Relaxed structures: Pnma LaRhO3(100) on P-43m Cu3VS4(110)

1 cell of LaRhO3(100) on 1 of Cu3VS4(110), with [001] along [001]; the film is strained by −3.1% and −4.1% in the plane and +5.0% along its normal. The learned potential PET-MAD placed the film on the substrate, for up to three pairs of terminations. DFT then relaxed up to 6 Å on each side of the interface, with the rest of the substrate held and the rest of the film rigid, and the same atoms of each slab alone.

The interface (18 Cu, 16 La, 48 O, 16 Rh, 24 S and 6 V atoms), relaxed in r2SCAN+rVV10:
128
Lattice="5.3421 0 0 0 7.5549 0 0 0 60.48" pbc="T T F"
S 3.956 0.12 6.86
Cu 2.902 1.986 7.222
S 1.426 5.793 8.632
Cu 0 0.023 8.671
V 2.669 7.538 8.666
S 1.362 1.861 8.754
S 3.94 7.523 10.472
Cu 2.695 1.869 10.598
Cu 2.628 5.657 10.56
S 3.943 3.78 10.676
S 1.397 1.975 12.475
Cu 0 3.777 12.475
V 2.671 3.777 12.475
S 1.397 5.58 12.475
S 3.945 3.777 14.277
Cu 2.671 1.889 14.364
Cu 2.671 5.666 14.364
S 3.945 0 14.45
Cu 0 0 16.252
V 2.671 0 16.252
S 1.397 1.802 16.252
S 1.397 5.753 16.252
S 3.945 0 18.054
Cu 2.671 1.889 18.141
Cu 2.671 5.666 18.141
S 3.945 3.777 18.228
S 1.397 1.975 20.03
Cu 0 3.777 20.03
V 2.671 3.777 20.03
S 1.397 5.58 20.03
S 3.945 3.777 21.832
Cu 2.671 1.889 21.919
Cu 2.671 5.666 21.919
S 3.945 0 22.005
V 2.664 0.008 23.803
Cu 5.334 0.006 23.811
S 1.387 1.807 23.797
S 1.39 5.76 23.799
S 3.931 0.015 25.61
Cu 2.621 1.89 25.711
Cu 2.664 5.678 25.686
S 3.884 3.78 25.82
S 1.346 5.611 27.52
S 1.338 2.008 27.568
V 2.599 3.783 27.633
Cu 5.298 3.803 27.564
S 3.947 3.404 29.347
Cu 2.374 5.904 29.372
O 1.625 7.447 30.418
O 1.515 4.165 30.513
La 0.571 2.025 30.947
O 3.676 5.872 31.006
Rh 3.239 3.943 31.501
Rh 3.18 0.136 31.619
O 2.633 2.063 31.896
La 0.604 5.792 31.926
O 4.993 0.552 32.702
O 5.015 3.546 32.692
O 2.333 4.371 33.342
O 2.337 7.379 33.387
La 3.499 2.108 34.107
O 0.07 5.862 34.265
Rh 0.658 0.211 34.498
Rh 0.675 3.966 34.508
O 1.255 2.085 34.78
La 3.197 5.851 34.991
O 4.344 0.553 35.743
O 4.341 3.619 35.747
O 1.654 4.322 36.324
O 1.662 7.397 36.317
La 0.529 2.084 37.098
O 3.899 5.862 37.283
Rh 3.329 0.196 37.529
Rh 3.329 3.973 37.527
O 2.761 2.084 37.771
La 0.787 5.863 37.955
O 4.998 0.549 38.732
O 5 3.618 38.734
O 2.332 4.325 39.325
O 2.325 7.396 39.321
La 3.457 2.085 40.102
O 0.088 5.862 40.284
Rh 0.656 0.195 40.531
Rh 0.659 3.975 40.527
O 1.227 2.084 40.772
La 3.2 5.862 40.959
O 4.328 0.546 41.734
O 4.332 3.621 41.737
O 1.654 4.322 42.329
O 1.662 7.397 42.322
La 0.529 2.084 43.102
O 3.899 5.862 43.288
Rh 3.329 0.196 43.533
Rh 3.329 3.973 43.531
O 2.761 2.084 43.776
La 0.787 5.863 43.959
O 4.998 0.549 44.737
O 5 3.618 44.739
O 2.332 4.325 45.329
O 2.325 7.396 45.325
La 3.457 2.085 46.106
O 0.088 5.862 46.288
Rh 0.656 0.195 46.536
Rh 0.659 3.975 46.532
O 1.227 2.084 46.777
La 3.2 5.862 46.963
O 4.328 0.546 47.738
O 4.332 3.621 47.741
O 1.665 4.316 48.324
O 1.668 7.409 48.323
La 0.567 2.086 49.081
O 3.905 5.862 49.272
Rh 3.335 0.196 49.578
Rh 3.335 3.971 49.576
O 2.775 2.084 49.914
La 0.833 5.862 49.972
O 5.035 0.517 50.642
O 5.035 3.656 50.639
O 2.334 4.328 51.36
O 2.331 7.391 51.359
La 3.416 2.084 52.289
O 0.054 5.861 52.275
Rh 0.52 0.265 52.47
Rh 0.521 3.9 52.469
O 1.074 2.083 52.84
La 3.222 5.862 53.048
O 4.274 0.323 53.606
O 4.273 3.846 53.603

The strained slab of Pnma LaRhO3(100) alone (16 La, 48 O and 16 Rh atoms), relaxed in r2SCAN+rVV10:
80
Lattice="5.3421 0 0 0 7.5549 0 0 0 38.4" pbc="T T F"
O 1.467 0.111 7.658
O 1.468 4.121 7.658
La 0.388 2.116 8.174
O 3.638 5.893 8.418
Rh 3.063 0.18 8.786
Rh 3.062 4.053 8.787
La 0.598 5.894 8.975
O 2.498 2.116 9.055
O 4.909 0.604 9.899
O 4.909 3.627 9.9
O 2.277 4.354 10.584
O 2.276 7.429 10.581
La 3.414 2.114 11.289
O 0.029 5.893 11.351
Rh 0.594 0.232 11.665
Rh 0.593 4 11.665
O 1.165 2.116 11.954
La 3.172 5.893 12.162
O 4.282 0.575 12.918
O 4.279 3.656 12.916
O 1.596 4.354 13.495
O 1.604 7.428 13.488
La 0.471 2.116 14.269
O 3.841 5.894 14.454
Rh 3.271 0.228 14.699
Rh 3.271 4.005 14.697
O 2.702 2.116 14.942
La 0.729 5.894 15.126
O 4.94 0.581 15.903
O 4.942 3.65 15.905
O 2.274 4.357 16.495
O 2.267 7.428 16.491
La 3.399 2.117 17.272
O 0.03 5.893 17.454
Rh 0.598 0.227 17.702
Rh 0.601 4.006 17.698
O 1.168 2.116 17.943
La 3.142 5.894 18.129
O 4.27 0.578 18.904
O 4.274 3.653 18.908
O 1.596 4.354 19.5
O 1.604 7.428 19.492
La 0.471 2.116 20.273
O 3.841 5.894 20.459
Rh 3.271 0.228 20.704
Rh 3.271 4.005 20.702
O 2.702 2.116 20.946
La 0.729 5.894 21.13
O 4.94 0.581 21.907
O 4.942 3.65 21.909
O 2.274 4.357 22.5
O 2.267 7.428 22.496
La 3.399 2.117 23.277
O 0.03 5.893 23.459
Rh 0.598 0.227 23.706
Rh 0.601 4.006 23.702
O 1.168 2.116 23.947
La 3.142 5.894 24.134
O 4.27 0.578 24.909
O 4.274 3.653 24.912
O 1.607 4.348 25.495
O 1.61 7.441 25.493
La 0.509 2.118 26.251
O 3.846 5.893 26.442
Rh 3.277 0.228 26.749
Rh 3.277 4.002 26.747
O 2.716 2.116 27.084
La 0.774 5.894 27.142
O 4.977 0.548 27.812
O 4.977 3.687 27.81
O 2.276 4.359 28.531
O 2.273 7.422 28.53
O 5.338 5.892 29.446
La 3.358 2.116 29.46
Rh 0.461 0.297 29.641
Rh 0.463 3.931 29.64
O 1.016 2.115 30.01
La 3.164 5.894 30.218
O 4.216 0.354 30.776
O 4.215 3.878 30.774

The interface (18 Cu, 16 La, 48 O, 16 Rh, 24 S and 6 V atoms), relaxed in r2SCAN+rVV10:
128
Lattice="5.3421 0 0 0 7.5549 0 0 0 60.48" pbc="T T F"
S 3.956 0.12 7.024
Cu 2.902 1.986 7.386
Cu 0 0.023 8.835
S 1.426 5.793 8.796
V 2.669 7.538 8.83
S 1.362 1.861 8.918
S 3.94 7.523 10.636
Cu 2.628 5.657 10.724
Cu 2.695 1.869 10.762
S 3.943 3.78 10.84
S 1.397 1.975 12.639
Cu 0 3.777 12.639
V 2.671 3.777 12.639
S 1.397 5.58 12.639
S 3.945 3.777 14.441
Cu 2.671 1.889 14.528
Cu 2.671 5.666 14.528
S 3.945 0 14.615
Cu 0 0 16.417
V 2.671 0 16.417
S 1.397 1.802 16.417
S 1.397 5.753 16.417
S 3.945 0 18.219
Cu 2.671 1.889 18.306
Cu 2.671 5.666 18.306
S 3.945 3.777 18.392
S 1.397 1.975 20.194
Cu 0 3.777 20.194
V 2.671 3.777 20.194
S 1.397 5.58 20.194
S 3.945 3.777 21.996
Cu 2.671 1.889 22.083
Cu 2.671 5.666 22.083
S 3.945 0 22.17
S 1.391 1.8 23.948
V 2.666 0 23.968
Cu 5.337 0.001 23.972
S 1.391 5.757 23.974
S 3.941 0.009 25.775
Cu 2.64 1.883 25.856
Cu 2.63 5.693 25.901
S 3.789 3.787 26.012
Cu 0.164 3.912 27.289
S 1.202 1.958 27.552
S 1.473 5.714 27.813
V 2.523 3.714 28.042
Cu 3.321 6.194 29.056
S 4.397 4.144 29.443
O 1.949 3.425 29.767
O 4.535 7.294 30.099
La 0.459 1.771 30.663
O 2.411 5.725 31.159
Rh 3.033 3.834 31.326
Rh 3.056 0.011 31.391
O 3.691 1.938 31.552
La 0.187 5.678 31.742
O 1.242 0.405 32.471
O 1.213 3.416 32.481
O 3.973 4.229 33.131
O 3.939 7.276 33.182
La 2.792 1.974 33.84
O 0.847 5.731 34.029
Rh 0.272 0.086 34.297
Rh 0.272 3.824 34.294
O 5.012 1.954 34.568
La 3.064 5.72 34.764
O 1.955 0.431 35.514
O 1.96 3.473 35.516
O 4.624 4.198 36.098
O 4.632 7.273 36.105
La 0.415 1.955 36.879
O 2.388 5.732 37.064
Rh 2.957 0.066 37.307
Rh 2.957 3.844 37.309
O 3.526 1.955 37.552
La 0.157 5.732 37.736
O 1.286 0.421 38.515
O 1.288 3.491 38.513
O 3.961 4.199 39.101
O 3.955 7.269 39.106
La 2.829 1.955 39.883
O 0.856 5.733 40.064
Rh 0.285 0.065 40.308
Rh 0.288 3.845 40.312
O 5.06 1.955 40.553
La 3.086 5.732 40.739
O 1.955 0.419 41.518
O 1.958 3.493 41.514
O 4.624 4.198 42.102
O 4.632 7.273 42.11
La 0.415 1.955 42.883
O 2.388 5.732 43.069
Rh 2.957 0.066 43.312
Rh 2.957 3.844 43.314
O 3.526 1.955 43.556
La 0.157 5.732 43.74
O 1.286 0.421 44.519
O 1.288 3.491 44.517
O 3.961 4.199 45.106
O 3.955 7.269 45.11
La 2.829 1.955 45.887
O 0.856 5.733 46.069
Rh 0.285 0.065 46.312
Rh 0.288 3.845 46.316
O 5.06 1.955 46.557
La 3.086 5.732 46.744
O 1.955 0.419 47.522
O 1.958 3.493 47.519
O 4.624 4.19 48.112
O 4.631 7.287 48.112
La 0.404 1.965 48.894
O 2.391 5.731 49.038
Rh 2.945 3.827 49.314
Rh 2.965 0.08 49.36
O 3.526 1.964 49.732
La 0.165 5.754 49.729
O 1.252 0.339 50.434
O 1.323 3.421 50.556
O 3.897 4.434 50.949
O 3.912 7.329 51.178
La 2.792 1.95 52.132
Rh 5.265 3.682 52.164
O 0.649 5.605 52.204
Rh 0.366 0.057 52.252
O 0.018 1.888 52.686
La 2.944 5.767 52.771
O 1.963 0.212 53.42
O 3.699 3.717 53.449

The strained slab of Pnma LaRhO3(100) alone (16 La, 48 O and 16 Rh atoms), relaxed in r2SCAN+rVV10:
80
Lattice="5.3421 0 0 0 7.5549 0 0 0 38.4" pbc="T T F"
O 1.145 3.903 7.553
O 4.738 7.399 7.623
La 0.375 1.866 8.249
O 2.778 5.755 8.315
Rh 3.142 0.009 8.787
O 3.453 2.032 8.836
Rh 2.69 3.961 8.848
La 0.225 5.654 8.911
O 1.339 0.333 9.856
O 1.282 3.242 10.062
O 4.051 4.229 10.463
O 3.994 7.311 10.571
La 2.908 1.922 11.292
O 0.916 5.699 11.295
Rh 0.365 0.034 11.659
Rh 0.335 3.833 11.704
O 5.123 1.93 11.963
La 3.134 5.695 12.127
O 2.014 0.385 12.903
O 2.018 3.466 12.908
O 4.682 4.171 13.485
O 4.69 7.245 13.492
La 0.473 1.928 14.266
O 2.446 5.705 14.451
Rh 3.015 0.039 14.694
Rh 3.015 3.816 14.697
O 3.584 1.928 14.939
La 0.216 5.705 15.123
O 1.344 0.394 15.902
O 1.347 3.463 15.9
O 4.019 4.171 16.488
O 4.013 7.242 16.493
La 2.888 1.927 17.27
O 0.915 5.706 17.451
Rh 0.343 0.038 17.695
Rh 0.346 3.817 17.699
O 5.118 1.928 17.94
La 3.145 5.705 18.126
O 2.013 0.391 18.905
O 2.016 3.466 18.901
O 4.682 4.171 19.489
O 4.69 7.245 19.497
La 0.473 1.928 20.27
O 2.446 5.705 20.456
Rh 3.015 0.039 20.699
Rh 3.015 3.816 20.701
O 3.584 1.928 20.943
La 0.216 5.705 21.127
O 1.344 0.394 21.907
O 1.347 3.463 21.904
O 4.019 4.171 22.493
O 4.013 7.242 22.497
La 2.888 1.927 23.274
O 0.915 5.706 23.456
Rh 0.343 0.038 23.699
Rh 0.346 3.817 23.703
O 5.118 1.928 23.945
La 3.145 5.705 24.131
O 2.013 0.391 24.909
O 2.016 3.466 24.906
O 4.683 4.163 25.499
O 4.689 7.26 25.499
La 0.463 1.938 26.281
O 2.45 5.703 26.425
Rh 3.024 0.053 26.747
Rh 3.003 3.8 26.701
O 3.584 1.937 27.119
La 0.224 5.726 27.116
O 1.31 0.311 27.821
O 1.382 3.394 27.944
O 3.955 4.407 28.336
O 3.97 7.301 28.565
La 2.851 1.923 29.519
Rh 0.425 0.03 29.639
Rh 5.324 3.655 29.551
O 0.707 5.577 29.591
O 0.076 1.86 30.073
La 3.003 5.739 30.158
O 2.021 0.185 30.808
O 3.757 3.689 30.836
